Relaxed structures from a DFT study of Si substituting for Ni at the coincidence interface of Pnma NiSi(010) with Ta-terminated WC-type TaN(0001)

They can include metastable forms and reference structures, such as a clean host or a free molecule. Learned potentials proposed many of the starting structures, and made any amorphous part.

A slab (N57Ni71Si73Ta76), relaxed in r2SCAN with the first 58 atoms held:
277
Lattice="5.1101 5.5699 0 -15.3303 11.1397 0 0 0 34.4" pbc="T T F"
N -0.074 0.085 13.691
N -1.903 2.437 13.698
N 1.021 2.714 13.693
N -3.801 4.75 13.738
N -0.84 5.051 13.725
N 2.139 5.364 13.677
N 0.242 7.666 13.691
N -10.554 9.184 13.733
N -7.588 9.476 13.725
N -4.634 9.766 13.745
N -12.416 11.509 13.699
N -9.488 11.824 13.68
N -6.497 12.125 13.7
N -11.359 14.149 13.678
N -8.415 14.457 13.674
N -8.675 6.841 13.757
N -5.695 7.109 13.754
N -2.747 7.384 13.77
N -1.7 10.045 13.775
Ta 0.819 4.392 15.137
Ta 1.862 7.042 15.098
Ta -7.904 11.197 15.1
Ta -12.706 13.131 15.128
Ta -9.766 13.466 15.105
Ta -6.839 13.784 15.136
Ta -0.34 1.745 15.156
Ta -2.147 4.115 15.248
Ta 3.726 4.629 15.182
Ta -7.13 6.185 15.24
Ta -4.139 6.348 15.224
Ta -1.116 6.737 15.195
Ta -8.928 8.512 15.241
Ta -5.986 8.781 15.188
Ta -3.072 9.076 15.245
Ta -0.087 9.301 15.15
Ta -13.846 10.562 15.159
Ta -10.824 10.837 15.226
Ta -4.951 11.445 15.183
Si 2.403 5.701 17.246
Ni -6.505 12.171 17.19
Ni 1.123 1.718 17.268
Si -0.159 3.743 17.339
Ni 0.737 7.537 17.307
Si -10.601 8.76 17.346
Si -7.922 10.109 17.319
Si -12.514 11.301 17.301
Si -9.82 14.911 17.269
Ni -1.857 2.303 17.388
Si -2.525 5.937 17.367
Si -5.017 9.732 17.426
Si -2.6 10.581 17.409
Ni -8.991 12.522 17.361
Ni -11.563 13.456 17.361
Si -5.064 4.278 17.529
Ni -9.11 6.964 17.486
Ni -4.237 7.472 17.526
Ni -6.747 7.99 17.485
Ni -1.676 8.162 17.463
Ta -0.317 1.745 6.504
Ta -5.16 3.797 6.535
Ta -2.203 4.093 6.522
Ta 0.757 4.385 6.508
Ta 3.72 4.674 6.5
Ta -7.036 6.136 6.544
Ta -4.082 6.434 6.542
Ta -1.127 6.73 6.529
Ta 1.832 7.024 6.513
Ta -8.913 8.476 6.529
Ta -5.958 8.771 6.54
Ta -3.004 9.069 6.544
Ta -13.758 10.533 6.501
Ta -10.797 10.822 6.509
Ta -7.837 11.113 6.519
Ta -4.88 11.408 6.534
Ta -12.685 13.173 6.5
Ta -9.722 13.462 6.502
Ta -6.761 13.753 6.514
N -0.048 0.083 7.969
N -1.935 2.432 7.981
N 1.026 2.723 7.971
N -3.819 4.775 8.005
N -0.861 5.07 7.99
N 2.1 5.362 7.974
N -8.652 6.82 8.007
N -5.698 7.114 8.014
N -2.743 7.412 8.011
N 0.214 7.707 7.996
N -10.532 9.165 7.986
N -7.575 9.456 7.999
N -4.619 9.752 8.011
N -1.666 10.049 8.014
N -12.418 11.513 7.971
N -9.458 11.803 7.977
N -6.498 12.096 7.99
N -11.344 14.153 7.967
N -8.382 14.444 7.972
Ta -0.329 1.746 9.38
Ta -5.173 3.797 9.415
Ta -2.214 4.091 9.402
Ta 0.746 4.385 9.385
Ta 3.705 4.677 9.376
Ta -7.054 6.139 9.427
Ta -4.097 6.434 9.424
Ta -1.139 6.729 9.409
Ta 1.821 7.023 9.388
Ta -8.934 8.484 9.41
Ta -5.976 8.777 9.42
Ta -3.021 9.071 9.427
Ta -13.776 10.539 9.378
Ta -10.817 10.83 9.387
Ta -7.858 11.123 9.395
Ta -4.899 11.416 9.414
Ta -12.701 13.177 9.376
Ta -9.742 13.469 9.376
Ta -6.782 13.762 9.39
N -0.055 0.083 10.824
N -1.933 2.433 10.835
N 1.022 2.723 10.825
N 2.1 5.359 10.825
N -10.544 9.173 10.845
N -12.426 11.514 10.828
N -9.472 11.806 10.831
N -6.507 12.104 10.843
N -11.352 14.155 10.82
N -8.392 14.45 10.824
N -3.821 4.771 10.867
N -0.863 5.066 10.851
N -8.66 6.827 10.871
N -5.705 7.114 10.878
N -2.748 7.409 10.877
N 0.211 7.704 10.851
N -7.586 9.46 10.856
N -4.627 9.754 10.873
N -1.673 10.047 10.881
Ta -0.326 1.747 12.269
Ta -5.168 3.787 12.303
Ta -2.205 4.087 12.304
Ta 0.755 4.381 12.273
Ta 3.706 4.676 12.266
Ta -7.055 6.138 12.331
Ta -4.093 6.426 12.326
Ta -1.135 6.72 12.303
Ta 1.833 7.02 12.264
Ta -8.935 8.492 12.311
Ta -5.978 8.777 12.313
Ta -3.019 9.065 12.332
Ta -13.778 10.54 12.269
Ta -10.822 10.831 12.289
Ta -7.861 11.127 12.272
Ta -4.901 11.421 12.305
Ta -12.703 13.177 12.261
Ta -9.748 13.473 12.253
Ta -6.784 13.772 12.279
Si -0.543 1.047 18.798
Ni 3.735 4.47 18.798
Si 2.025 2.976 18.873
Ni -14.12 10.653 18.907
Si -7.909 13.849 18.862
Si -3.304 3.032 19.009
Ni -1.593 4.534 19.005
Ni 0.961 5.111 18.95
Si -0.676 6.734 18.992
Ni -11.544 10.013 19.032
Si -10.625 12.145 18.975
Ni -4.066 5.282 19.216
Si -5.774 6.781 19.168
Si -8.232 8.351 19.193
Si -3.168 8.531 19.224
Ni -6.53 10.005 19.179
Si -5.615 12.192 19.241
Ni -1.464 10.086 19.288
Ni -8.992 10.611 19.263
Ni -3.976 10.69 19.327
Ni 1.039 1.65 20.533
Ni -1.581 2.322 20.505
Si 2.677 5.7 20.495
Ni -11.689 13.502 20.527
Si -9.991 14.993 20.541
Si 0.102 3.819 20.585
Si -12.563 11.314 20.608
Ni 0.973 7.244 20.666
Ni -9.111 12.815 20.689
Si -4.985 3.884 20.846
Si -2.423 5.781 20.775
Ni -1.562 7.943 20.827
Si -10.046 9.386 20.792
Ni -6.611 13.471 20.823
Ni -9.188 7.222 20.942
Ni -4.125 7.27 20.906
Si -4.996 9.45 20.93
Si -7.444 11.265 20.855
Si -7.495 5.745 20.951
Ni -6.654 7.923 20.955
Si -0.587 1.057 22.166
Si 2.002 2.922 22.181
Ni 3.675 4.446 22.167
Ni 1.104 5.105 22.232
Ni -14.203 10.727 22.238
Si -3.128 2.926 22.301
Ni -1.444 4.433 22.316
Si -10.777 12.258 22.277
Si -8.237 14.133 22.349
Si -0.575 6.619 22.39
Ni -11.656 10.06 22.362
Ni -9.106 10.718 22.422
Ni -4.006 5.13 22.484
Si -5.697 6.652 22.616
Si -8.22 8.525 22.594
Si -3.138 8.523 22.556
Ni -6.547 10.034 22.611
Ni -1.446 10.029 22.596
Ni -4.005 10.696 22.617
Si -5.694 12.212 22.551
Ni 1.026 1.675 23.863
Ni -1.509 2.3 23.858
Si 0.178 3.811 23.907
Si 2.702 5.626 23.886
Ni -11.779 13.539 23.897
Si -10.098 15.068 23.91
Ni 1.067 7.176 23.966
Si -12.58 11.358 23.976
Ni -9.208 12.886 23.985
Si -2.371 5.702 24.072
Ni -1.472 7.88 24.124
Si -10.124 9.483 24.093
Ni -6.682 13.552 24.123
Si -4.881 3.82 24.169
Ni -4.057 7.218 24.214
Ni -9.209 7.259 24.224
Si -7.549 11.335 24.205
Si -7.524 5.697 24.327
Ni -6.644 7.892 24.342
Si -5.002 9.441 24.322
Si -0.66 1.001 25.454
Ni -14.204 10.792 25.51
Si -2.939 2.8 25.591
Ni -1.335 4.408 25.579
Ni 3.608 4.404 25.567
Ni 1.154 4.974 25.572
Si -0.414 6.545 25.721
Ni -9.193 10.78 25.676
Si -10.727 12.506 25.651
Si -8.329 14.245 25.666
Si 1.913 2.744 25.753
Si -3.035 8.541 25.778
Ni -11.719 10.239 25.799
Si -5.777 12.289 25.8
Ni -3.875 5 25.884
Si -5.596 6.493 25.933
Si -8.348 8.659 25.87
Ni -1.276 9.934 25.881
Ni -4.073 10.748 25.939
Ni -6.615 10.169 26.03
Ni 1.382 6.999 27.204
Ni -6.686 7.916 27.192
Ni 0.638 1.352 27.275
Ni -3.959 7.227 27.306
Ni -1.34 7.728 27.316
Si -12.623 11.711 27.325
Ni -6.894 13.602 27.305
Ni -11.625 13.844 27.338
Si 0.015 3.611 27.388
Si -2.234 5.737 27.407
Ni -9.417 7.365 27.402
Si -10.19 9.465 27.436
Si -4.734 3.518 27.485
Si -10.333 15.848 27.46
Si 2.276 4.75 27.612
Si -7.597 5.954 27.56
Ni -2.428 3.556 27.692
Si -5.034 9.304 27.716
Si -8.111 11.491 27.659
Ni -10.387 11.668 27.742
Si -1.558 1.432 27.842
Ni -2.847 9.426 27.832
Si -9.264 13.687 27.857
Si -5.883 11.454 28.297

A slab (N57Ni71Si73Ta76), relaxed in r2SCAN with the first 58 atoms held:
277
Lattice="5.1101 5.5699 0 -15.3303 11.1397 0 0 0 34.4" pbc="T T F"
N -0.074 0.085 13.691
N -1.903 2.437 13.698
N 1.021 2.714 13.693
N -3.801 4.75 13.738
N -0.84 5.051 13.725
N 2.139 5.364 13.677
N 0.242 7.666 13.691
N -10.554 9.184 13.733
N -7.588 9.476 13.725
N -4.634 9.766 13.745
N -12.416 11.509 13.699
N -9.488 11.824 13.68
N -6.497 12.125 13.7
N -11.359 14.149 13.678
N -8.415 14.457 13.674
N -8.675 6.841 13.757
N -5.695 7.109 13.754
N -2.747 7.384 13.77
N -1.7 10.045 13.775
Ta 0.819 4.392 15.137
Ta 1.862 7.042 15.098
Ta -7.904 11.197 15.1
Ta -12.706 13.131 15.128
Ta -9.766 13.466 15.105
Ta -6.839 13.784 15.136
Ta -0.34 1.745 15.156
Ta -2.147 4.115 15.248
Ta 3.726 4.629 15.182
Ta -7.13 6.185 15.24
Ta -4.139 6.348 15.224
Ta -1.116 6.737 15.195
Ta -8.928 8.512 15.241
Ta -5.986 8.781 15.188
Ta -3.072 9.076 15.245
Ta -0.087 9.301 15.15
Ta -13.846 10.562 15.159
Ta -10.824 10.837 15.226
Ta -4.951 11.445 15.183
Si 2.403 5.701 17.246
Ni -6.505 12.171 17.19
Ni 1.123 1.718 17.268
Si -0.159 3.743 17.339
Ni 0.737 7.537 17.307
Si -10.601 8.76 17.346
Si -7.922 10.109 17.319
Si -12.514 11.301 17.301
Si -9.82 14.911 17.269
Ni -1.857 2.303 17.388
Si -2.525 5.937 17.367
Si -5.017 9.732 17.426
Si -2.6 10.581 17.409
Ni -8.991 12.522 17.361
Ni -11.563 13.456 17.361
Si -5.064 4.278 17.529
Ni -9.11 6.964 17.486
Ni -4.237 7.472 17.526
Ni -6.747 7.99 17.485
Ni -1.676 8.162 17.463
Si -0.755 5.072 4.599
Ta -0.341 1.761 6.493
Ta -5.178 3.808 6.549
Ta -2.232 4.066 6.488
Ta 0.792 4.349 6.499
Ta 3.742 4.676 6.506
Ta -7.03 6.144 6.547
Ta -4.079 6.436 6.537
Ta -1.149 6.749 6.508
Ta 1.787 7.001 6.502
Ta -8.908 8.479 6.53
Ta -5.952 8.776 6.54
Ta -13.762 10.538 6.5
Ta -10.793 10.818 6.508
Ta -7.833 11.114 6.521
Ta -4.878 11.417 6.535
Ta -12.664 13.162 6.503
Ta -9.708 13.461 6.505
Ta -6.758 13.752 6.514
Ta -3.012 9.088 6.551
N -0.048 0.086 7.964
N -1.942 2.415 7.973
N 1.034 2.707 7.982
N -3.836 4.777 8.011
N -0.868 5.064 7.966
N 2.11 5.358 7.984
N -8.65 6.824 8.009
N -5.693 7.117 8.013
N -2.758 7.421 8.018
N 0.215 7.709 8.004
N -10.53 9.165 7.987
N -7.571 9.458 8
N -4.618 9.758 8.014
N -1.67 10.055 8.02
N -12.413 11.512 7.972
N -9.453 11.802 7.978
N -6.495 12.097 7.992
N -11.335 14.149 7.969
N -8.379 14.445 7.973
Ta -0.329 1.743 9.377
Ta -5.175 3.795 9.421
Ta -2.215 4.088 9.39
Ta 0.747 4.38 9.382
Ta 3.707 4.675 9.378
Ta -7.053 6.142 9.43
Ta -4.098 6.434 9.425
Ta -1.142 6.726 9.402
Ta 1.821 7.02 9.385
Ta -8.932 8.486 9.411
Ta -5.975 8.779 9.421
Ta -3.023 9.074 9.432
Ta -13.774 10.539 9.378
Ta -10.815 10.829 9.389
Ta -7.856 11.123 9.397
Ta -4.899 11.419 9.416
Ta -12.698 13.175 9.379
Ta -9.738 13.468 9.379
Ta -6.78 13.763 9.392
N -0.053 0.084 10.825
N -1.934 2.432 10.832
N 1.022 2.722 10.825
N -0.865 5.065 10.844
N 2.099 5.357 10.825
N -10.543 9.173 10.846
N -12.424 11.512 10.829
N -9.47 11.806 10.832
N -6.507 12.105 10.845
N -11.35 14.154 10.823
N -8.391 14.45 10.825
N -3.82 4.771 10.867
N -8.66 6.828 10.872
N -5.705 7.115 10.879
N -2.748 7.409 10.877
N 0.209 7.7 10.851
N -7.586 9.461 10.857
N -4.627 9.756 10.874
N -1.674 10.049 10.885
Ta -0.326 1.746 12.267
Ta -5.168 3.786 12.303
Ta -2.205 4.086 12.3
Ta 0.754 4.381 12.271
Ta 3.706 4.676 12.267
Ta -7.055 6.139 12.332
Ta -4.093 6.425 12.326
Ta -1.135 6.719 12.3
Ta 1.832 7.019 12.262
Ta -8.935 8.493 12.312
Ta -5.978 8.777 12.314
Ta -3.018 9.065 12.333
Ta -13.777 10.54 12.27
Ta -10.822 10.831 12.289
Ta -7.861 11.127 12.273
Ta -4.901 11.422 12.306
Ta -12.702 13.176 12.262
Ta -9.748 13.473 12.254
Ta -6.784 13.772 12.28
Si -0.541 1.049 18.806
Ni 3.729 4.47 18.805
Si 2.026 2.963 18.885
Ni -14.125 10.649 18.919
Si -7.946 13.869 18.875
Si -3.295 3.023 19.012
Ni -1.582 4.526 19.004
Ni 0.974 5.101 18.959
Si -0.661 6.723 18.985
Ni -11.556 10.018 19.033
Si -10.638 12.155 18.985
Ni -4.053 5.275 19.212
Si -5.77 6.767 19.156
Si -8.245 8.362 19.183
Si -3.162 8.539 19.214
Ni -6.542 10.013 19.183
Si -5.628 12.198 19.241
Ni -1.457 10.082 19.284
Ni -9.007 10.618 19.261
Ni -3.981 10.696 19.323
Ni -1.571 2.315 20.519
Si 2.684 5.688 20.517
Ni 1.037 1.65 20.56
Si 0.113 3.818 20.602
Si -12.574 11.307 20.63
Ni -11.699 13.503 20.555
Si -10.009 15.006 20.568
Ni 0.986 7.236 20.677
Ni -9.133 12.827 20.702
Si -4.965 3.873 20.834
Si -2.4 5.778 20.766
Ni -1.545 7.938 20.808
Si -10.07 9.396 20.79
Ni -6.632 13.484 20.82
Si -7.495 5.754 20.928
Ni -9.201 7.229 20.925
Ni -4.109 7.264 20.877
Ni -6.659 7.926 20.929
Si -4.998 9.438 20.906
Si -7.464 11.281 20.851
Si -0.586 1.064 22.202
Si 1.995 2.918 22.227
Ni 3.669 4.447 22.212
Si -3.111 2.917 22.312
Ni -1.431 4.433 22.319
Ni 1.109 5.104 22.265
Ni -14.214 10.726 22.279
Si -10.8 12.264 22.306
Si -0.561 6.629 22.401
Ni -11.672 10.063 22.394
Ni -9.125 10.726 22.413
Si -8.243 14.127 22.375
Ni -3.982 5.127 22.465
Si -3.119 8.518 22.52
Si -5.712 12.222 22.539
Si -5.675 6.636 22.552
Si -8.247 8.545 22.553
Ni -6.553 10.039 22.589
Ni -1.43 10.018 22.555
Ni -4.013 10.7 22.563
Ni 1.013 1.689 23.93
Ni -1.508 2.311 23.893
Si 2.699 5.642 23.925
Si 0.165 3.852 23.967
Ni 1.072 7.206 23.994
Si -12.605 11.348 24.025
Ni -9.218 12.875 24.006
Ni -11.786 13.531 23.955
Si -10.102 15.062 23.961
Si -4.874 3.834 24.149
Si -2.351 5.706 24.062
Ni -1.461 7.887 24.135
Si -10.123 9.467 24.097
Si -7.536 5.743 24.212
Ni -4.042 7.197 24.16
Ni -9.223 7.255 24.18
Ni -6.635 7.903 24.216
Si -7.572 11.336 24.176
Ni -6.683 13.532 24.161
Si -4.939 9.409 24.253
Si -0.676 1.012 25.521
Si -2.928 2.892 25.608
Ni 3.595 4.414 25.624
Ni -1.327 4.51 25.64
Ni 1.13 5.073 25.618
Ni -14.219 10.773 25.588
Ni -1.353 10.005 25.746
Ni -9.179 10.72 25.703
Si -10.718 12.43 25.67
Si -8.331 14.209 25.705
Si 1.891 2.807 25.775
Si -3.04 8.497 25.755
Si -8.278 8.589 25.83
Ni -6.585 10.039 25.761
Ni -11.714 10.167 25.813
Si -5.726 12.213 25.804
Ni -3.929 5.035 25.875
Si -5.647 6.565 25.855
Si -0.431 6.718 25.877
Ni -3.998 10.682 25.92
Ni 1.394 7.118 27.229
Ni 0.673 1.413 27.305
Si -2.256 5.958 27.32
Ni -4.051 7.218 27.28
Ni -9.251 7.299 27.338
Ni -6.621 7.935 27.289
Si -12.618 11.632 27.336
Ni -6.859 13.481 27.305
Ni -11.654 13.739 27.313
Si 0.058 3.699 27.422
Si 0.102 9.037 27.376
Si -10.157 9.36 27.447
Si -10.378 15.86 27.548
Si 2.313 4.905 27.611
Si -7.497 5.834 27.556
Si -8.036 11.426 27.649
Ni -2.508 3.724 27.681
Si -4.763 9.275 27.737
Ni -2.384 9.169 27.8
Ni -5.874 11.169 27.818
Ni -10.346 11.584 27.754
Si -9.301 13.646 27.847
Si -1.529 1.646 27.85

A slab (N57Ni71Si73Ta76), relaxed in r2SCAN with the first 58 atoms held:
277
Lattice="5.1101 5.5699 0 -15.3303 11.1397 0 0 0 34.4" pbc="T T F"
N -0.074 0.085 13.691
N -1.903 2.437 13.698
N 1.021 2.714 13.693
N -3.801 4.75 13.738
N -0.84 5.051 13.725
N 2.139 5.364 13.677
N 0.242 7.666 13.691
N -10.554 9.184 13.733
N -7.588 9.476 13.725
N -4.634 9.766 13.745
N -12.416 11.509 13.699
N -9.488 11.824 13.68
N -6.497 12.125 13.7
N -11.359 14.149 13.678
N -8.415 14.457 13.674
N -8.675 6.841 13.757
N -5.695 7.109 13.754
N -2.747 7.384 13.77
N -1.7 10.045 13.775
Ta 0.819 4.392 15.137
Ta 1.862 7.042 15.098
Ta -7.904 11.197 15.1
Ta -12.706 13.131 15.128
Ta -9.766 13.466 15.105
Ta -6.839 13.784 15.136
Ta -0.34 1.745 15.156
Ta -2.147 4.115 15.248
Ta 3.726 4.629 15.182
Ta -7.13 6.185 15.24
Ta -4.139 6.348 15.224
Ta -1.116 6.737 15.195
Ta -8.928 8.512 15.241
Ta -5.986 8.781 15.188
Ta -3.072 9.076 15.245
Ta -0.087 9.301 15.15
Ta -13.846 10.562 15.159
Ta -10.824 10.837 15.226
Ta -4.951 11.445 15.183
Si 2.403 5.701 17.246
Ni -6.505 12.171 17.19
Ni 1.123 1.718 17.268
Si -0.159 3.743 17.339
Ni 0.737 7.537 17.307
Si -10.601 8.76 17.346
Si -7.922 10.109 17.319
Si -12.514 11.301 17.301
Si -9.82 14.911 17.269
Ni -1.857 2.303 17.388
Si -2.525 5.937 17.367
Si -5.017 9.732 17.426
Si -2.6 10.581 17.409
Ni -8.991 12.522 17.361
Ni -11.563 13.456 17.361
Si -5.064 4.278 17.529
Ni -9.11 6.964 17.486
Ni -4.237 7.472 17.526
Ni -6.747 7.99 17.485
Ni -1.676 8.162 17.463
Ta -0.317 1.745 6.504
Ta -5.16 3.797 6.535
Ta -2.203 4.093 6.522
Ta 0.757 4.384 6.508
Ta 3.72 4.674 6.5
Ta -7.036 6.135 6.544
Ta -4.082 6.433 6.542
Ta -1.127 6.73 6.529
Ta 1.832 7.024 6.513
Ta -8.913 8.475 6.529
Ta -5.958 8.771 6.54
Ta -3.004 9.069 6.544
Ta -13.758 10.533 6.501
Ta -10.796 10.822 6.509
Ta -7.837 11.113 6.519
Ta -4.88 11.408 6.535
Ta -12.684 13.173 6.5
Ta -9.722 13.462 6.502
Ta -6.761 13.753 6.514
N -0.048 0.083 7.969
N -1.935 2.432 7.981
N 1.026 2.723 7.971
N -3.819 4.775 8.005
N -0.861 5.069 7.99
N 2.1 5.361 7.974
N -8.652 6.82 8.007
N -5.698 7.114 8.014
N -2.743 7.411 8.011
N 0.214 7.707 7.996
N -10.532 9.165 7.986
N -7.575 9.456 7.999
N -4.619 9.752 8.011
N -1.666 10.048 8.014
N -12.418 11.512 7.971
N -9.458 11.803 7.977
N -6.498 12.096 7.99
N -11.344 14.153 7.967
N -8.382 14.444 7.972
Ta -0.329 1.746 9.38
Ta -5.173 3.797 9.415
Ta -2.214 4.091 9.402
Ta 0.746 4.385 9.385
Ta 3.705 4.677 9.376
Ta -7.054 6.139 9.427
Ta -4.097 6.434 9.424
Ta -1.139 6.729 9.409
Ta 1.821 7.023 9.388
Ta -8.934 8.484 9.41
Ta -5.976 8.777 9.42
Ta -3.021 9.071 9.427
Ta -13.776 10.539 9.378
Ta -10.817 10.83 9.387
Ta -7.858 11.123 9.395
Ta -4.899 11.416 9.414
Ta -12.701 13.177 9.376
Ta -9.741 13.469 9.376
Ta -6.782 13.762 9.39
N -0.055 0.083 10.824
N -1.933 2.433 10.835
N 1.022 2.723 10.825
N 2.1 5.359 10.825
N -10.543 9.173 10.845
N -12.426 11.514 10.828
N -9.472 11.806 10.831
N -6.507 12.104 10.843
N -11.352 14.155 10.82
N -8.392 14.45 10.824
N -3.821 4.771 10.867
N -0.863 5.066 10.851
N -8.66 6.827 10.871
N -5.705 7.114 10.878
N -2.748 7.409 10.877
N 0.211 7.704 10.851
N -7.586 9.46 10.856
N -4.627 9.754 10.873
N -1.673 10.047 10.881
Ta -0.326 1.747 12.269
Ta -5.168 3.787 12.303
Ta -2.205 4.087 12.304
Ta 0.755 4.381 12.273
Ta 3.706 4.676 12.266
Ta -7.055 6.138 12.331
Ta -4.093 6.426 12.326
Ta -1.135 6.72 12.303
Ta 1.833 7.02 12.264
Ta -8.935 8.492 12.311
Ta -5.978 8.777 12.313
Ta -3.019 9.065 12.332
Ta -13.778 10.54 12.27
Ta -10.822 10.831 12.289
Ta -7.861 11.127 12.272
Ta -4.901 11.421 12.305
Ta -12.703 13.176 12.261
Ta -9.748 13.473 12.253
Ta -6.784 13.772 12.279
Si -0.548 1.055 18.807
Ni 3.727 4.475 18.801
Si 2.02 2.974 18.876
Ni -14.128 10.659 18.908
Si -7.918 13.859 18.855
Si -3.299 3.027 19.013
Ni -1.588 4.532 19.009
Ni 0.966 5.107 18.957
Si -0.668 6.729 18.99
Ni -11.551 10.016 19.03
Si -10.636 12.149 18.975
Ni -4.057 5.279 19.215
Si -5.766 6.778 19.165
Si -8.229 8.352 19.19
Si -3.166 8.529 19.224
Ni -6.532 10.004 19.186
Si -5.616 12.191 19.24
Ni -1.457 10.082 19.285
Ni -8.997 10.614 19.263
Ni -3.975 10.689 19.322
Ni 1.031 1.658 20.544
Ni -1.581 2.324 20.527
Si 2.676 5.699 20.509
Ni -11.7 13.511 20.533
Si -10.006 15.006 20.546
Si 0.1 3.828 20.603
Si -12.578 11.32 20.606
Ni 0.978 7.243 20.678
Ni -9.124 12.825 20.671
Si -4.965 3.879 20.843
Si -2.412 5.774 20.784
Ni -1.547 7.938 20.814
Si -10.058 9.38 20.775
Si -7.45 11.276 20.847
Ni -6.623 13.474 20.817
Si -7.488 5.749 20.935
Ni -9.188 7.22 20.931
Ni -4.111 7.263 20.907
Si -4.986 9.443 20.925
Ni -6.647 7.921 20.954
Si -0.591 1.066 22.191
Si 1.997 2.924 22.2
Ni 3.668 4.453 22.192
Ni -14.214 10.733 22.249
Si -3.127 2.917 22.333
Ni -1.444 4.44 22.345
Ni 1.103 5.111 22.257
Si -10.794 12.265 22.272
Si -8.258 14.139 22.337
Si -0.568 6.642 22.414
Ni -11.671 10.063 22.35
Ni -9.123 10.729 22.381
Ni -3.992 5.12 22.498
Si -3.11 8.518 22.544
Si -5.692 12.209 22.531
Si -5.677 6.632 22.594
Si -8.236 8.536 22.566
Ni -6.548 10.032 22.6
Ni -1.427 10.018 22.557
Ni -3.992 10.694 22.602
Ni 1.029 1.675 23.893
Ni -1.506 2.304 23.893
Si 0.19 3.82 23.935
Si 2.699 5.638 23.919
Ni -11.782 13.532 23.915
Si -10.102 15.071 23.93
Ni 1.061 7.192 24.019
Si -12.584 11.348 23.982
Ni -9.233 12.894 23.98
Si -2.365 5.717 24.088
Si -10.134 9.484 24.057
Si -7.589 11.369 24.134
Ni -6.691 13.554 24.088
Si -4.916 3.841 24.198
Ni -9.21 7.244 24.184
Ni -4.039 7.232 24.203
Ni -1.477 7.901 24.155
Si -7.496 5.685 24.291
Ni -6.63 7.882 24.276
Si -4.955 9.416 24.27
Si -0.643 0.99 25.486
Ni -14.19 10.768 25.537
Si -2.953 2.845 25.616
Ni -1.324 4.423 25.58
Ni 3.609 4.397 25.597
Ni 1.149 5.003 25.616
Ni -9.199 10.762 25.664
Si -10.732 12.465 25.655
Si -8.3 14.213 25.674
Si 1.925 2.755 25.768
Si -0.424 6.586 25.784
Si -8.361 8.648 25.774
Ni -6.644 10.085 25.76
Ni -11.704 10.198 25.78
Si -5.772 12.264 25.77
Ni -3.887 5.019 25.882
Si -5.614 6.537 25.892
Si -3.037 8.554 25.868
Ni -4.033 10.735 25.903
Ni -1.328 9.99 25.977
Ni 1.379 7.074 27.249
Ni -6.737 7.957 27.165
Ni 0.701 1.362 27.287
Ni -4.022 7.217 27.3
Ni -9.308 7.376 27.315
Si -12.567 11.659 27.344
Ni -6.855 13.531 27.314
Ni -11.6 13.795 27.341
Si 0.062 3.624 27.39
Si -2.242 5.762 27.369
Ni -1.43 7.794 27.355
Si -4.977 9.263 27.4
Si -7.581 5.915 27.549
Si -10.18 9.43 27.467
Si -10.331 15.853 27.495
Si 2.313 4.802 27.625
Si -7.996 11.464 27.553
Si -4.665 3.629 27.652
Ni -2.334 3.569 27.704
Ni -10.295 11.651 27.748
Si -1.519 1.433 27.846
Ni -5.836 11.235 27.815
Si -9.23 13.683 27.873
Si -1.595 9.631 28.63
